Relaxed structures from a DFT study of one added water molecule (whole or as two hydroxyls) in amorphous InGaZnO4

They can include metastable forms and reference structures, such as a clean host or a free molecule. Learned potentials proposed many of the starting structures, and made any amorphous part.

A periodic cell (Ga24H2In24O97Zn24), relaxed in r2SCAN:
171
Lattice="12.9342 0 0 0 12.9342 0 0 0 12.9342" pbc="T T T"
O 1.141 1.383 0.04
O 0.459 11.295 0.143
O 12.065 3.18 0.165
O 1.928 4.405 0.248
O 4.906 5.08 0.217
In 7.747 8.727 0.192
O 11.573 8.614 0.269
In 10.232 11.835 0.278
O 5.33 11.631 0.442
In 10.297 4.103 0.676
O 8.952 2.504 0.936
Zn 3.671 3.737 0.893
O 8.283 5.141 0.87
O 10.97 6.078 0.927
O 0.966 7.003 1.017
O 2.693 9.624 1.07
Zn 7.248 3.432 1.305
Zn 7.168 11.467 1.282
O 4.638 7.64 1.401
O 11.039 0.339 1.482
Zn 12.211 1.909 1.609
Ga 1.563 10.989 1.615
Zn 2.204 1.327 1.652
In 4.641 9.96 1.679
O 9.029 8.09 1.814
Ga 10.723 8.88 1.904
O 6.678 9.627 1.873
O 2.758 12.403 1.853
In 2.605 7.673 1.987
Zn 12.457 6.383 2.147
O 7.896 12.928 2.124
Ga 8.773 6.293 2.212
O 10.426 10.668 2.206
In 5.316 5.892 2.502
O 3.111 2.848 2.587
O 5.933 3.907 2.598
In 9.461 1.343 2.713
O 10.834 2.998 2.694
O 0.502 1 2.827
Zn 12.006 12.252 2.915
O 0.413 10.85 3.027
O 5.226 0.591 3.09
O 3.231 5.931 3.172
O 7.157 6.64 3.183
O 11.689 7.954 3.204
O 0.092 4.956 3.286
Zn 4.945 2.503 3.417
Zn 7.364 8.674 3.447
Ga 3.739 12.48 3.403
In 1.978 4.251 3.665
O 9.697 5.676 3.665
O 2.281 8.713 3.744
O 4.208 10.709 3.671
Ga 6.92 0.077 3.763
O 10.468 12.928 4.13
O 7.867 1.591 4.226
In 11.344 4.209 4.291
In 0.283 9.144 4.331
In 9.695 10.968 4.369
O 7.467 11.339 4.407
O 9.009 8.998 4.537
Ga 0.995 1.118 4.57
O 2.79 0.453 4.731
Zn 7.661 5.571 4.936
In 10.354 7.363 4.922
O 1.07 2.885 5.02
Zn 2.442 6.769 5.058
O 6.229 8.922 5.105
Ga 3.314 9.655 5.071
O 11.54 9.937 5.227
O 5.622 5.948 5.299
O 0.622 7.285 5.344
O 5.103 2.813 5.417
O 12.847 0.162 5.692
O 2.862 4.831 5.732
O 10.998 2.771 5.827
Ga 6.209 10.911 5.752
O 5.941 12.927 5.78
O 11.113 5.571 5.908
O 3.6 8.009 5.935
O 8.03 4.008 6.029
Ga 4.685 4.554 6.028
In 7.131 2.062 6.123
O 8.484 6.893 6.124
Ga 5.348 7.623 6.099
O 1.67 10.097 6.052
In 10.79 0.65 6.186
Zn 7.947 8.698 6.244
In 4.148 0.959 6.313
O 4.43 10.61 6.317
O 9.998 11.551 6.504
Zn 0.978 11.876 6.6
Ga 9.639 3.529 6.826
In 1.514 3.485 6.944
In 12.617 6.538 7.002
Ga 11.139 9.92 7.04
O 10.886 7.994 7.073
O 8.977 1.727 7.166
O 7.245 10.211 7.241
O 2.728 12.572 7.451
O 3.286 2.463 7.651
Zn 9.524 6.413 7.69
O 5.31 4.652 7.819
Ga 1.276 9.381 7.777
O 5.75 7.757 7.92
O 12.755 10.665 7.911
Zn 8.694 11.331 7.891
O 5.864 1.673 7.98
O 0.653 1.875 8.019
O 0.585 4.942 7.996
Ga 3.699 11.084 7.954
O 9.894 4.586 8.339
O 0.739 7.77 8.31
O 10.967 0.491 8.57
Ga 4.807 3.06 8.585
Zn 2.163 0.995 8.76
O 2.707 9.819 8.847
O 10.196 10.18 8.758
In 6.472 6.068 8.984
O 5.167 11.38 8.973
Zn 6.084 0.153 9.118
Zn 9.139 1.257 9.067
O 8.303 7.065 9.074
In 6.093 9.462 9.092
O 8.004 12.617 9.114
Ga 12.328 1.57 9.291
In 11.605 11.579 9.576
Zn 0.443 4.445 9.823
O 11.836 3.161 10.033
In 9.454 8.558 10.006
Ga 10.184 3.986 10.088
H 4.077 6.235 10.072
Zn 0.136 7.558 10.098
O 0.093 0.062 10.211
O 8.87 2.685 10.329
O 7.76 9.803 10.251
O 2.989 0.658 10.409
O 4.556 3.236 10.358
H 7.752 3.923 10.352
O 4.957 6.33 10.449
O 11.219 7.552 10.477
O 7.161 4.703 10.57
O 1.587 3.107 10.754
O 0.75 9.183 11.013
In 2.814 9.233 11.049
O 4.947 9.517 11.001
In 7.955 11.72 11.034
O 0.479 5.913 11.085
O 6.009 12.717 11.133
Ga 3.211 2.289 11.172
O 11.136 10.845 11.492
Ga 4.804 11.332 11.53
O 10.025 5.072 11.561
O 2.985 11.233 11.646
In 1.496 12.672 11.73
O 9.306 0.147 11.765
Zn 5.745 3.908 11.755
Zn 8.11 5.931 11.919
O 3.025 7.278 12.002
O 9.129 7.687 11.95
Zn 8.471 1.838 12.099
Ga 10.843 6.948 12.207
Ga 12.527 9.852 12.249
Ga 0.775 3.134 12.414
Ga 4.823 6.831 12.4
O 6.599 7.218 12.366
Ga 1.609 6.101 12.485
O 6.62 2.39 12.628
Zn 5.454 0.842 12.84
O 3.85 1.985 12.885
O 8.386 10.713 12.865

A periodic cell (Ga24H2In24O97Zn24), relaxed in HSE06:
171
Lattice="12.9342 0 0 0 12.9342 0 0 0 12.9342" pbc="T T T"
O 1.185 1.403 0.031
O 0.491 11.299 0.147
O 12.048 3.154 0.172
O 1.921 4.421 0.214
O 4.881 5.126 0.224
O 11.578 8.63 0.273
In 7.763 8.716 0.257
In 10.196 11.828 0.3
O 5.333 11.371 0.459
In 10.296 4.107 0.666
O 8.944 2.513 0.946
Zn 3.653 3.758 0.891
O 8.302 5.158 0.871
O 11.007 6.058 0.901
O 0.979 6.98 1.016
O 2.696 9.598 1.117
Zn 7.239 3.47 1.259
Zn 7.124 11.443 1.28
O 4.615 7.623 1.425
O 11.014 0.324 1.493
Zn 12.17 1.904 1.636
Ga 1.583 10.975 1.62
Zn 2.163 1.317 1.69
In 4.661 9.848 1.734
O 9.065 8.057 1.828
Ga 10.742 8.873 1.918
O 6.715 9.575 1.942
O 2.752 12.408 1.862
In 2.582 7.657 2.01
O 7.908 12.877 2.14
Ga 8.765 6.279 2.238
Zn 12.467 6.361 2.151
O 10.429 10.655 2.218
In 5.306 5.875 2.492
O 3.099 2.847 2.58
O 5.901 3.892 2.552
In 9.444 1.333 2.714
O 10.806 2.993 2.706
O 0.478 1.004 2.843
Zn 11.992 12.225 2.91
O 0.418 10.835 3.019
O 5.23 0.561 3.175
O 3.231 5.911 3.17
O 7.145 6.605 3.19
O 11.7 7.944 3.215
O 0.097 4.926 3.299
Zn 4.945 2.486 3.409
Ga 3.741 12.445 3.397
Zn 7.376 8.64 3.502
In 1.984 4.239 3.683
O 9.716 5.672 3.665
O 4.184 10.675 3.669
Ga 6.941 0.055 3.763
O 2.272 8.681 3.765
O 10.451 12.916 4.139
O 7.861 1.573 4.232
In 11.333 4.206 4.29
In 0.28 9.143 4.333
In 9.7 10.961 4.393
O 7.469 11.351 4.468
Ga 0.992 1.11 4.578
O 9.034 8.995 4.558
O 2.781 0.427 4.717
In 10.355 7.346 4.924
O 1.118 2.865 5.039
Zn 7.638 5.557 4.97
Zn 2.445 6.769 5.071
O 6.246 8.909 5.146
Ga 3.307 9.643 5.075
O 11.564 9.971 5.233
O 5.618 5.95 5.325
O 0.626 7.293 5.349
O 5.104 2.811 5.415
O 12.84 0.175 5.707
O 2.867 4.826 5.733
O 10.989 2.771 5.816
Ga 6.218 10.919 5.803
O 11.134 5.578 5.894
O 3.603 8.007 5.944
O 5.938 12.933 5.881
O 8.023 3.975 6.031
Ga 4.684 4.548 6.03
O 1.669 10.094 6.05
In 7.13 2.034 6.133
O 8.492 6.881 6.119
Ga 5.344 7.623 6.12
In 10.784 0.646 6.175
In 4.13 0.956 6.273
Zn 7.963 8.691 6.26
O 4.431 10.6 6.306
O 10.005 11.545 6.524
Zn 0.962 11.867 6.598
Ga 9.632 3.512 6.823
In 1.534 3.476 6.954
In 12.627 6.535 6.985
O 10.888 8.002 7.048
Ga 11.147 9.924 7.041
O 8.995 1.704 7.148
O 7.262 10.205 7.262
O 2.727 12.565 7.433
O 3.318 2.443 7.628
Zn 9.533 6.418 7.688
O 5.308 4.667 7.816
Ga 1.266 9.378 7.764
O 5.735 7.77 7.941
O 12.758 10.667 7.915
Ga 3.696 11.08 7.931
Zn 8.715 11.309 7.931
O 5.945 1.721 8.026
O 0.675 1.889 8.042
O 0.606 4.947 7.968
O 9.894 4.587 8.32
O 0.704 7.783 8.303
O 10.985 0.488 8.589
Ga 4.83 3.063 8.566
Zn 2.18 0.972 8.747
O 2.698 9.822 8.822
O 10.224 10.171 8.781
O 5.178 11.382 8.915
In 6.472 6.089 8.966
O 8.296 7.1 9.046
Zn 6.103 0.121 9.058
Zn 9.149 1.248 9.053
In 6.092 9.48 9.09
O 8.015 12.609 9.147
Ga 12.343 1.574 9.299
In 11.619 11.584 9.586
Zn 0.424 4.473 9.802
O 11.828 3.173 10.006
In 9.434 8.563 10.018
Ga 10.182 3.997 10.073
H 4.098 6.203 10.101
Zn 0.105 7.589 10.097
O 0.104 0.063 10.219
O 7.764 9.829 10.226
O 8.887 2.689 10.299
O 4.516 3.269 10.322
H 7.754 3.954 10.332
O 2.974 0.696 10.422
O 7.192 4.752 10.526
O 4.979 6.271 10.472
O 11.191 7.56 10.489
O 1.527 3.13 10.751
O 4.913 9.503 10.934
O 0.736 9.204 11.011
In 2.792 9.244 10.994
Ga 3.151 2.353 11.133
O 0.496 5.943 11.058
In 7.941 11.713 11.058
O 5.972 12.67 11.16
O 11.151 10.892 11.516
O 10.018 5.066 11.556
O 2.97 11.227 11.622
Ga 4.791 11.265 11.616
Zn 5.692 4.062 11.67
In 1.506 12.683 11.735
O 9.25 0.139 11.817
Zn 8.115 5.95 11.924
O 3.03 7.302 11.97
O 9.119 7.702 11.963
Zn 8.524 1.889 12.077
Ga 10.836 6.969 12.22
Ga 12.529 9.879 12.261
Ga 0.759 3.141 12.429
Ga 4.816 6.872 12.412
O 6.59 7.254 12.388
Zn 5.477 1.102 12.459
O 6.679 2.567 12.497
Ga 1.616 6.12 12.46
O 3.87 2.071 12.811
O 8.377 10.693 12.874

A periodic cell (Ga24H2In24O97Zn24), relaxed in r2SCAN:
171
Lattice="12.9342 0 0 0 12.9342 0 0 0 12.9342" pbc="T T T"
O 1.173 1.335 0.006
O 0.505 11.261 0.12
O 12.108 3.221 0.226
O 2.035 4.339 0.241
O 11.611 8.579 0.214
In 7.782 8.746 0.267
In 10.277 11.815 0.288
O 5.396 11.215 0.399
In 10.257 4.071 0.629
O 8.272 5.227 0.809
Zn 3.875 3.746 0.899
O 8.86 2.535 0.965
O 10.894 6.061 0.98
O 0.973 6.896 0.963
Zn 7.138 3.614 1.119
O 2.733 9.561 1.161
Zn 7.123 11.436 1.275
O 11.03 0.351 1.489
Zn 2.231 1.305 1.611
Ga 1.621 10.971 1.579
Zn 12.191 1.933 1.661
O 4.691 7.515 1.668
Ga 10.807 8.88 1.847
In 4.702 9.802 1.786
O 2.809 12.386 1.804
O 9.104 8.111 1.871
In 2.56 7.612 1.977
O 6.76 9.547 2.01
Zn 12.48 6.298 2.089
Ga 8.891 6.293 2.178
O 10.497 10.646 2.25
O 7.939 12.8 2.19
O 5.708 3.932 2.393
O 3.112 2.798 2.555
In 9.418 1.325 2.698
O 10.786 2.998 2.723
O 0.511 0.985 2.796
Zn 12.007 12.254 2.917
In 5.297 5.904 2.995
O 0.479 10.897 3.014
O 5.256 0.517 3.112
O 11.85 7.977 3.097
O 3.121 5.894 3.222
Zn 4.962 2.429 3.343
O 0.061 4.945 3.336
O 7.284 6.549 3.258
Ga 3.755 12.425 3.372
Zn 7.443 8.587 3.547
In 1.946 4.169 3.625
O 9.773 5.766 3.728
O 4.218 10.663 3.7
O 2.335 8.625 3.779
Ga 6.936 12.919 3.807
O 10.46 12.899 4.139
O 7.85 1.539 4.21
In 11.315 4.206 4.33
In 0.376 9.226 4.295
In 9.685 10.903 4.369
Ga 1.016 1.071 4.534
O 7.517 11.239 4.456
O 2.798 0.393 4.703
O 9.045 8.826 4.726
Zn 7.941 5.546 4.894
In 10.703 7.493 4.853
O 1.06 2.83 5.004
Zn 2.381 6.759 5.034
Ga 3.348 9.613 5.099
O 5.458 5.928 5.178
O 6.247 8.826 5.171
O 11.521 9.811 5.174
O 5.117 2.771 5.328
O 0.536 7.318 5.327
O 12.862 0.116 5.657
O 2.81 4.794 5.724
Ga 6.259 10.808 5.795
O 5.987 12.853 5.77
O 11.054 2.805 5.899
O 8.097 3.929 5.926
Ga 4.628 4.481 5.974
O 11.066 5.643 5.967
O 3.55 7.961 6.011
O 1.678 10.117 5.991
In 7.156 2.022 6.102
In 10.821 0.64 6.171
In 4.191 0.928 6.248
Ga 5.311 7.566 6.15
O 4.474 10.542 6.331
Zn 7.991 8.524 6.388
O 7.979 6.606 6.527
O 10.019 11.504 6.486
Zn 1.073 11.931 6.606
In 1.52 3.446 6.922
Ga 9.639 3.511 6.864
In 12.673 6.518 7.027
Ga 11.156 9.96 7.019
O 9.01 1.695 7.147
O 10.939 8.025 7.059
O 7.306 10.128 7.274
O 2.811 12.58 7.427
O 3.334 2.456 7.574
O 5.408 4.61 7.668
Zn 9.71 6.544 7.663
Ga 1.271 9.425 7.726
O 5.902 1.646 7.926
O 12.774 10.691 7.852
Zn 8.728 11.294 7.919
O 0.711 1.837 8.012
O 0.628 4.93 7.984
O 5.622 7.642 8.016
Ga 3.783 11.091 7.958
O 9.732 4.657 8.338
O 0.809 7.783 8.301
In 6.981 6.003 8.429
O 11.043 0.484 8.518
Ga 4.861 3.067 8.496
Zn 2.249 1.001 8.745
H 2.486 7.21 8.795
H 4.049 7.358 8.832
O 2.655 9.938 8.787
O 10.276 10.227 8.767
O 8.448 7.501 8.876
O 5.286 11.338 8.913
Zn 6.139 0.107 9.049
Zn 9.213 1.21 9.045
In 6.246 9.382 9.108
O 8.05 12.599 9.132
Ga 12.368 1.596 9.285
O 3.256 7.223 9.403
In 11.669 11.608 9.576
Zn 0.438 4.449 9.825
O 11.807 3.218 9.91
Ga 10.105 3.997 10.063
Zn 0.152 7.541 10.114
In 9.571 8.701 10.11
O 0.127 0.088 10.229
O 8.998 2.577 10.316
O 4.556 3.243 10.251
O 7.076 5.188 10.306
O 7.83 9.874 10.325
O 3.048 0.688 10.409
O 11.24 7.497 10.486
O 1.534 3.081 10.744
In 2.913 9.042 10.847
O 4.989 9.45 10.851
O 0.832 9.127 10.995
Ga 3.198 2.369 11.127
O 0.612 5.914 11.053
In 7.966 11.761 11.097
O 5.981 12.664 11.15
Zn 5.916 4.112 11.356
O 11.179 10.799 11.475
O 10.049 5.068 11.56
O 2.999 11.104 11.561
Ga 4.819 11.196 11.561
In 1.591 12.625 11.695
O 9.333 0.15 11.824
Zn 8.004 6.036 11.772
O 9.124 7.69 11.973
Zn 8.549 1.893 12.07
Ga 10.811 6.884 12.204
O 3.168 7.265 12.214
Ga 12.605 9.813 12.213
Zn 5.501 1.16 12.341
O 6.521 7.385 12.332
O 6.713 2.614 12.373
Ga 0.819 3.1 12.457
Ga 1.748 6.029 12.456
O 3.88 2.02 12.818
O 4.965 5.006 12.841
Ga 4.883 6.825 12.786
O 8.449 10.711 12.922

A periodic cell (Ga24H2In24O97Zn24), relaxed in HSE06:
171
Lattice="12.9342 0 0 0 12.9342 0 0 0 12.9342" pbc="T T T"
O 1.188 1.342 -0.001
O 0.531 11.256 0.121
O 12.104 3.212 0.232
O 2.02 4.354 0.234
O 11.61 8.598 0.225
In 7.79 8.725 0.291
In 10.253 11.807 0.287
O 5.393 11.201 0.427
In 10.261 4.081 0.606
O 8.285 5.233 0.813
Zn 3.849 3.747 0.881
O 8.876 2.549 0.958
O 10.918 6.052 0.959
O 0.998 6.895 0.976
Zn 7.143 3.623 1.109
O 2.75 9.557 1.188
Zn 7.138 11.414 1.285
O 11.007 0.332 1.49
Zn 2.201 1.3 1.629
Ga 1.63 10.963 1.585
Zn 12.156 1.928 1.671
O 4.683 7.501 1.681
In 4.711 9.791 1.802
O 2.796 12.388 1.826
O 9.113 8.088 1.869
Ga 10.807 8.879 1.857
In 2.565 7.615 1.996
O 6.761 9.529 2.018
Zn 12.491 6.292 2.087
Ga 8.874 6.283 2.196
O 7.918 12.812 2.187
O 10.47 10.637 2.254
O 5.71 3.939 2.394
O 3.093 2.811 2.554
In 9.407 1.321 2.693
O 10.767 2.986 2.739
O 0.491 0.989 2.807
Zn 11.995 12.241 2.911
In 5.289 5.894 3.001
O 0.466 10.874 3
O 5.25 0.521 3.135
O 11.843 7.971 3.107
O 3.117 5.891 3.231
Zn 4.946 2.44 3.338
O 0.053 4.928 3.341
O 7.272 6.538 3.265
Ga 3.757 12.422 3.377
In 1.94 4.175 3.635
Zn 7.441 8.573 3.559
O 9.765 5.763 3.735
O 4.211 10.659 3.696
O 2.326 8.629 3.784
Ga 6.934 12.925 3.809
O 10.448 12.885 4.144
O 7.854 1.532 4.216
In 11.3 4.206 4.324
In 0.373 9.22 4.298
In 9.685 10.899 4.385
Ga 1.014 1.078 4.537
O 7.518 11.253 4.468
O 2.796 0.397 4.698
O 9.054 8.826 4.725
Zn 7.941 5.535 4.909
In 10.704 7.496 4.853
O 1.091 2.829 5.014
Zn 2.394 6.76 5.044
Ga 3.344 9.612 5.097
O 5.444 5.933 5.176
O 6.256 8.826 5.18
O 11.528 9.813 5.175
O 5.118 2.778 5.328
O 0.548 7.322 5.328
O 12.861 0.133 5.664
O 2.814 4.792 5.729
Ga 6.263 10.814 5.802
O 5.977 12.862 5.781
O 11.043 2.798 5.877
O 8.1 3.911 5.934
Ga 4.628 4.483 5.977
O 11.08 5.659 5.952
O 3.564 7.967 6.003
O 1.679 10.113 5.995
In 7.158 2.015 6.099
In 10.818 0.632 6.159
In 4.188 0.939 6.226
Ga 5.319 7.569 6.151
O 4.476 10.542 6.316
Zn 7.992 8.522 6.383
O 7.957 6.602 6.537
O 10.028 11.492 6.495
Zn 1.063 11.923 6.597
In 1.534 3.447 6.925
Ga 9.639 3.48 6.862
In 12.684 6.522 7.013
O 10.938 8.022 7.045
Ga 11.163 9.953 7.021
O 9.018 1.669 7.131
O 7.31 10.128 7.27
O 2.812 12.587 7.404
O 3.35 2.452 7.558
Zn 9.714 6.502 7.636
O 5.402 4.622 7.669
Ga 1.271 9.428 7.73
O 5.931 1.664 7.925
O 12.775 10.688 7.853
Ga 3.774 11.099 7.933
Zn 8.74 11.271 7.94
O 0.726 1.859 8.028
O 0.63 4.933 7.963
O 5.633 7.668 8.018
O 9.77 4.621 8.326
O 0.8 7.789 8.296
In 6.964 6.027 8.443
O 11.058 0.481 8.523
Ga 4.873 3.069 8.482
Zn 2.262 0.996 8.729
H 2.485 7.227 8.795
H 4.045 7.377 8.824
O 2.655 9.953 8.78
O 10.298 10.216 8.781
O 8.491 7.439 8.881
O 5.284 11.354 8.864
Zn 6.155 0.106 9.031
Zn 9.221 1.198 9.037
In 6.217 9.423 9.097
O 8.057 12.591 9.143
Ga 12.379 1.595 9.288
O 3.256 7.25 9.393
In 11.674 11.609 9.575
Zn 0.458 4.452 9.812
O 11.827 3.214 9.918
Ga 10.126 3.985 10.06
Zn 0.153 7.554 10.12
In 9.561 8.678 10.091
O 0.129 0.08 10.225
O 4.551 3.225 10.232
O 9.031 2.563 10.315
O 7.045 5.207 10.305
O 7.84 9.879 10.262
O 3.027 0.69 10.409
O 11.245 7.529 10.515
O 1.536 3.091 10.755
In 2.913 9.065 10.847
O 4.98 9.483 10.837
O 0.639 5.925 11.036
O 0.84 9.135 11.007
Ga 3.19 2.367 11.118
In 7.947 11.739 11.093
O 5.974 12.644 11.159
Zn 5.887 4.116 11.347
O 10.044 5.069 11.548
O 11.203 10.841 11.491
O 2.994 11.116 11.573
Ga 4.807 11.2 11.602
In 1.583 12.63 11.695
Zn 8.001 6.045 11.76
O 9.279 0.126 11.854
O 9.116 7.698 11.967
Zn 8.553 1.895 12.067
Ga 10.801 6.901 12.211
O 3.176 7.278 12.201
Ga 12.607 9.825 12.218
Zn 5.513 1.178 12.322
O 6.72 2.63 12.363
Ga 1.755 6.045 12.449
O 6.515 7.398 12.354
Ga 0.815 3.103 12.461
O 3.89 2.033 12.795
O 4.952 5.014 12.84
Ga 4.878 6.829 12.793
O 8.436 10.683 12.908
